Relaxed surfaces of Bi4Se3S3 (Pmc21)

Miller indices refer to the conventional cell with roughly a = 4.1 Å, b = 11.4 Å, c = 11.9 Å. A slab's termination, or an adsorbate's site, needn't be the most stable one. Unless it was free, the lattice is the bulk crystal's, which may come from another functional.

A (010) slab (8 Bi, 6 S and 6 Se atoms), relaxed in r2SCAN+rVV10 with the first 10 atoms held:
20
Lattice="4.0621 0 0 0 11.5722 0 0 0 24.7102" pbc="T T F"
Bi 0 7.842 9.992
S 0 1.609 10.177
Se 0 5.332 11.05
Bi 2.031 0.393 11.467
S 2.031 8.451 11.74
S 2.031 2.665 12.97
Bi 2.031 6.179 13.243
Se 0 11.118 13.66
S 0 7.395 14.533
Bi 0 2.056 14.718
Se 0 3.435 7.093
Bi 0 0.484 7.874
Se 2.031 6.795 8.061
S 2.031 10.535 8.685
Bi 2.031 4.264 8.871
Bi 2.031 10.05 15.839
S 2.031 4.749 16.025
Se 2.031 1.009 16.649
Bi 0 6.27 16.836
Se 0 9.221 17.617

A (010) slab (8 Bi, 6 S and 6 Se atoms), relaxed in r2SCAN+rVV10 with the first 13 atoms held:
20
Lattice="4.0621 0 0 0 11.5722 0 0 0 24.7102" pbc="T T F"
Se 0 3.435 5.843
Bi 0 0.484 6.624
Se 2.031 6.795 6.811
S 2.031 10.535 7.435
Bi 2.031 4.264 7.621
Bi 0 7.842 8.742
S 0 1.609 8.927
Se 0 5.332 9.8
Bi 2.031 0.393 10.217
S 2.031 8.451 10.49
S 2.031 2.665 11.72
Bi 2.031 6.179 11.993
Se 0 11.118 12.41
S 0 7.535 13.275
Bi 0 1.991 13.571
Bi 2.031 10.038 14.594
S 2.031 4.803 14.734
Se 2.031 0.984 15.462
Bi 0 6.334 15.545
Se 0 9.251 16.389

A (010) slab with H added as an adsorbate (16 Bi, 1 H, 12 S and 12 Se atoms, net moment 1 μB), relaxed in r2SCAN+rVV10 with the first 26 atoms held:
41
Lattice="8.1242 0 0 0 11.5722 0 0 0 24.7102" pbc="T T F"
Se 0 3.435 5.843
Se 4.062 3.435 5.843
Bi 0 0.484 6.624
Bi 4.062 0.484 6.624
Se 2.031 6.795 6.811
Se 6.093 6.795 6.811
S 2.031 10.535 7.435
S 6.093 10.535 7.435
Bi 2.031 4.264 7.621
Bi 6.093 4.264 7.621
Bi 0 7.842 8.742
Bi 4.062 7.842 8.742
S 0 1.609 8.927
S 4.062 1.609 8.927
Se 0 5.332 9.8
Se 4.062 5.332 9.8
Bi 2.031 0.393 10.217
Bi 6.093 0.393 10.217
S 2.031 8.451 10.49
S 6.093 8.451 10.49
S 2.031 2.665 11.72
S 6.093 2.665 11.72
Bi 2.031 6.179 11.993
Bi 6.093 6.179 11.993
Se 0 11.118 12.41
Se 4.062 11.118 12.41
S 4.067 7.506 13.322
S 8.117 7.507 13.321
Bi 4.077 2.02 13.567
Bi 8.114 2.018 13.569
S 6.088 4.645 14.511
Bi 2.032 10.045 14.598
Bi 6.093 10.08 14.585
S 2.031 4.76 14.971
Se 2.031 0.995 15.46
Se 6.094 1.018 15.457
Bi 4.396 6.478 15.645
Bi 7.782 6.485 15.646
H 2.049 4.049 16.117
Se 4.068 9.315 16.405
Se 8.118 9.315 16.406

A (010) slab with H added as an adsorbate (16 Bi, 1 H, 12 S and 12 Se atoms, net moment 1 μB), relaxed in r2SCAN+rVV10 with the first 26 atoms held:
41
Lattice="8.1242 0 0 0 11.5722 0 0 0 24.7102" pbc="T T F"
Se 0 3.435 5.843
Se 4.062 3.435 5.843
Bi 0 0.484 6.624
Bi 4.062 0.484 6.624
Se 2.031 6.795 6.811
Se 6.093 6.795 6.811
S 2.031 10.535 7.435
S 6.093 10.535 7.435
Bi 2.031 4.264 7.621
Bi 6.093 4.264 7.621
Bi 0 7.842 8.742
Bi 4.062 7.842 8.742
S 0 1.609 8.927
S 4.062 1.609 8.927
Se 0 5.332 9.8
Se 4.062 5.332 9.8
Bi 2.031 0.393 10.217
Bi 6.093 0.393 10.217
S 2.031 8.451 10.49
S 6.093 8.451 10.49
S 2.031 2.665 11.72
S 6.093 2.665 11.72
Bi 2.031 6.179 11.993
Bi 6.093 6.179 11.993
Se 0 11.118 12.41
Se 4.062 11.118 12.41
S 4.065 7.511 13.292
S 0 7.501 13.391
Bi 4.072 2.049 13.563
Bi 0.013 2.113 13.567
Bi 2.047 10.114 14.441
Bi 6.073 10.118 14.444
S 1.926 4.543 14.511
S 6.174 4.549 14.517
Se 2.039 1 15.427
Se 6.084 1.004 15.431
Bi 8.118 5.872 15.425
Bi 4.105 6.704 15.708
Se 4.056 9.392 16.357
Se 8.121 9.361 16.377
H 0.001 10.645 17.091

A (010) slab with H added as an adsorbate (16 Bi, 1 H, 12 S and 12 Se atoms), relaxed in r2SCAN+rVV10 with the first 26 atoms held:
41
Lattice="8.1242 0 0 0 11.5722 0 0 0 24.7102" pbc="T T F"
Se 0 3.435 5.843
Se 4.062 3.435 5.843
Bi 0 0.484 6.624
Bi 4.062 0.484 6.624
Se 2.031 6.795 6.811
Se 6.093 6.795 6.811
S 2.031 10.535 7.435
S 6.093 10.535 7.435
Bi 2.031 4.264 7.621
Bi 6.093 4.264 7.621
Bi 0 7.842 8.742
Bi 4.062 7.842 8.742
S 0 1.609 8.927
S 4.062 1.609 8.927
Se 0 5.332 9.8
Se 4.062 5.332 9.8
Bi 2.031 0.393 10.217
Bi 6.093 0.393 10.217
S 2.031 8.451 10.49
S 6.093 8.451 10.49
S 2.031 2.665 11.72
S 6.093 2.665 11.72
Bi 2.031 6.179 11.993
Bi 6.093 6.179 11.993
Se 0 11.118 12.41
Se 4.062 11.118 12.41
S 0.077 7.522 13.248
S 3.985 7.523 13.247
Bi 0.018 1.999 13.574
Bi 4.05 2 13.574
S 2.019 4.338 14.636
Bi 2.031 10.008 14.556
Bi 6.092 10.051 14.553
Se 2.032 0.939 15.443
Se 6.093 0.978 15.459
S 6.074 5.598 15.515
Bi 0.329 6.652 15.654
Bi 3.701 6.66 15.652
H 2.013 3.98 15.935
Se 4.11 9.352 16.406
Se 8.076 9.35 16.406

A (010) slab with H added as an adsorbate (16 Bi, 1 H, 12 S and 12 Se atoms), relaxed in r2SCAN+rVV10 with the first 26 atoms held:
41
Lattice="8.1242 0 0 0 11.5722 0 0 0 24.7102" pbc="T T F"
Se 0 3.435 5.843
Se 4.062 3.435 5.843
Bi 0 0.484 6.624
Bi 4.062 0.484 6.624
Se 2.031 6.795 6.811
Se 6.093 6.795 6.811
S 2.031 10.535 7.435
S 6.093 10.535 7.435
Bi 2.031 4.264 7.621
Bi 6.093 4.264 7.621
Bi 0 7.842 8.742
Bi 4.062 7.842 8.742
S 0 1.609 8.927
S 4.062 1.609 8.927
Se 0 5.332 9.8
Se 4.062 5.332 9.8
Bi 2.031 0.393 10.217
Bi 6.093 0.393 10.217
S 2.031 8.451 10.49
S 6.093 8.451 10.49
S 2.031 2.665 11.72
S 6.093 2.665 11.72
Bi 2.031 6.179 11.993
Bi 6.093 6.179 11.993
Se 0 11.118 12.41
Se 4.062 11.118 12.41
S 0.065 7.523 13.285
S 4.001 7.516 13.291
Bi 7.994 2.057 13.417
Bi 4.049 1.997 13.523
S 2.031 4.494 14.456
Bi 2.057 9.807 14.729
Bi 6.11 9.996 14.651
S 6.107 4.999 14.877
Se 6.117 1.007 15.428
Bi 0.295 6.231 15.503
Bi 3.781 6.2 15.499
Se 2.098 0.85 15.679
H 3.46 0.654 16.22
Se 8.077 9.245 16.447
Se 4.141 9.235 16.453

A (010) slab with H added as an adsorbate (16 Bi, 1 H, 12 S and 12 Se atoms), relaxed in r2SCAN+rVV10 with the first 26 atoms held:
41
Lattice="8.1242 0 0 0 11.5722 0 0 0 24.7102" pbc="T T F"
Se 0 3.435 5.843
Se 4.062 3.435 5.843
Bi 0 0.484 6.624
Bi 4.062 0.484 6.624
Se 2.031 6.795 6.811
Se 6.093 6.795 6.811
S 2.031 10.535 7.435
S 6.093 10.535 7.435
Bi 2.031 4.264 7.621
Bi 6.093 4.264 7.621
Bi 0 7.842 8.742
Bi 4.062 7.842 8.742
S 0 1.609 8.927
S 4.062 1.609 8.927
Se 0 5.332 9.8
Se 4.062 5.332 9.8
Bi 2.031 0.393 10.217
Bi 6.093 0.393 10.217
S 2.031 8.451 10.49
S 6.093 8.451 10.49
S 2.031 2.665 11.72
S 6.093 2.665 11.72
Bi 2.031 6.179 11.993
Bi 6.093 6.179 11.993
Se 0 11.118 12.41
Se 4.062 11.118 12.41
S 0.011 7.494 13.327
S 4.052 7.499 13.329
Bi 4.152 2.062 13.433
Bi 8.1 2.039 13.467
Bi 6.081 10.015 14.599
Bi 2.021 9.912 14.668
S 2.034 4.705 14.769
S 6.087 4.746 14.779
Se 6.081 0.987 15.436
Bi 0.019 6.241 15.573
Bi 4.041 6.249 15.577
Se 2.008 0.876 15.732
H 0.553 0.771 16.031
Se 8.101 9.247 16.423
Se 4.074 9.272 16.42

A (010) slab (16 Bi, 12 S and 12 Se atoms), relaxed in r2SCAN+rVV10 with the first 26 atoms held:
40
Lattice="8.1242 0 0 0 11.5722 0 0 0 24.7102" pbc="T T F"
Se 0 3.435 5.843
Se 4.062 3.435 5.843
Bi 0 0.484 6.624
Bi 4.062 0.484 6.624
Se 2.031 6.795 6.811
Se 6.093 6.795 6.811
S 2.031 10.535 7.435
S 6.093 10.535 7.435
Bi 2.031 4.264 7.621
Bi 6.093 4.264 7.621
Bi 0 7.842 8.742
Bi 4.062 7.842 8.742
S 0 1.609 8.927
S 4.062 1.609 8.927
Se 0 5.332 9.8
Se 4.062 5.332 9.8
Bi 2.031 0.393 10.217
Bi 6.093 0.393 10.217
S 2.031 8.451 10.49
S 6.093 8.451 10.49
S 2.031 2.665 11.72
S 6.093 2.665 11.72
Bi 2.031 6.179 11.993
Bi 6.093 6.179 11.993
Se 0 11.118 12.41
Se 4.062 11.118 12.41
S 4.059 7.537 13.275
S 8.121 7.531 13.275
Bi 4.058 1.987 13.577
Bi 8.12 1.991 13.564
Bi 2.029 10.029 14.589
Bi 6.097 10.031 14.588
S 2.024 4.804 14.729
S 6.083 4.81 14.742
Se 2.035 0.976 15.454
Se 6.102 0.978 15.454
Bi 4.053 6.339 15.545
Bi 8.121 6.334 15.547
Se 0.003 9.244 16.391
Se 4.065 9.257 16.383

A (010) slab (16 Bi, 12 S and 12 Se atoms), relaxed in HSE06+D4 with the first 26 atoms held:
40
Lattice="8.1242 0 0 0 11.5722 0 0 0 24.7102" pbc="T T F"
Se 0 3.435 5.843
Se 4.062 3.435 5.843
Bi 0 0.484 6.624
Bi 4.062 0.484 6.624
Se 2.031 6.795 6.811
Se 6.093 6.795 6.811
S 2.031 10.535 7.435
S 6.093 10.535 7.435
Bi 2.031 4.264 7.621
Bi 6.093 4.264 7.621
Bi 0 7.842 8.742
Bi 4.062 7.842 8.742
S 0 1.609 8.927
S 4.062 1.609 8.927
Se 0 5.332 9.8
Se 4.062 5.332 9.8
Bi 2.031 0.393 10.217
Bi 6.093 0.393 10.217
S 2.031 8.451 10.49
S 6.093 8.451 10.49
S 2.031 2.665 11.72
S 6.093 2.665 11.72
Bi 2.031 6.179 11.993
Bi 6.093 6.179 11.993
Se 0 11.118 12.41
Se 4.062 11.118 12.41
S 0 7.527 13.238
S 4.062 7.527 13.238
Bi 0 1.979 13.542
Bi 4.062 1.979 13.542
Bi 2.031 10.03 14.534
Bi 6.093 10.03 14.534
S 2.031 4.837 14.701
S 6.093 4.837 14.701
Se 2.031 0.962 15.406
Se 6.093 0.962 15.406
Bi 0 6.348 15.497
Bi 4.062 6.348 15.497
Se 0 9.257 16.312
Se 4.062 9.257 16.312

A (010) slab with H added as an adsorbate (16 Bi, 1 H, 12 S and 12 Se atoms, net moment 1 μB), relaxed in HSE06+D4 with the first 26 atoms held:
41
Lattice="8.1242 0 0 0 11.5722 0 0 0 24.7102" pbc="T T F"
Se 0 3.435 5.843
Se 4.062 3.435 5.843
Bi 0 0.484 6.624
Bi 4.062 0.484 6.624
Se 2.031 6.795 6.811
Se 6.093 6.795 6.811
S 2.031 10.535 7.435
S 6.093 10.535 7.435
Bi 2.031 4.264 7.621
Bi 6.093 4.264 7.621
Bi 0 7.842 8.742
Bi 4.062 7.842 8.742
S 0 1.609 8.927
S 4.062 1.609 8.927
Se 0 5.332 9.8
Se 4.062 5.332 9.8
Bi 2.031 0.393 10.217
Bi 6.093 0.393 10.217
S 2.031 8.451 10.49
S 6.093 8.451 10.49
S 2.031 2.665 11.72
S 6.093 2.665 11.72
Bi 2.031 6.179 11.993
Bi 6.093 6.179 11.993
Se 0 11.118 12.41
Se 4.062 11.118 12.41
S 4.066 7.513 13.243
S 8.122 7.487 13.355
Bi 4.072 2.037 13.533
Bi 0.012 2.096 13.536
Bi 2.048 10.098 14.388
Bi 6.074 10.101 14.391
S 1.911 4.545 14.465
S 6.181 4.549 14.472
Se 2.04 0.973 15.369
Se 6.084 0.975 15.371
Bi 8.114 5.865 15.375
Bi 4.112 6.71 15.64
Se 4.058 9.383 16.283
Se 8.123 9.358 16.295
H 0.004 10.639 17.015
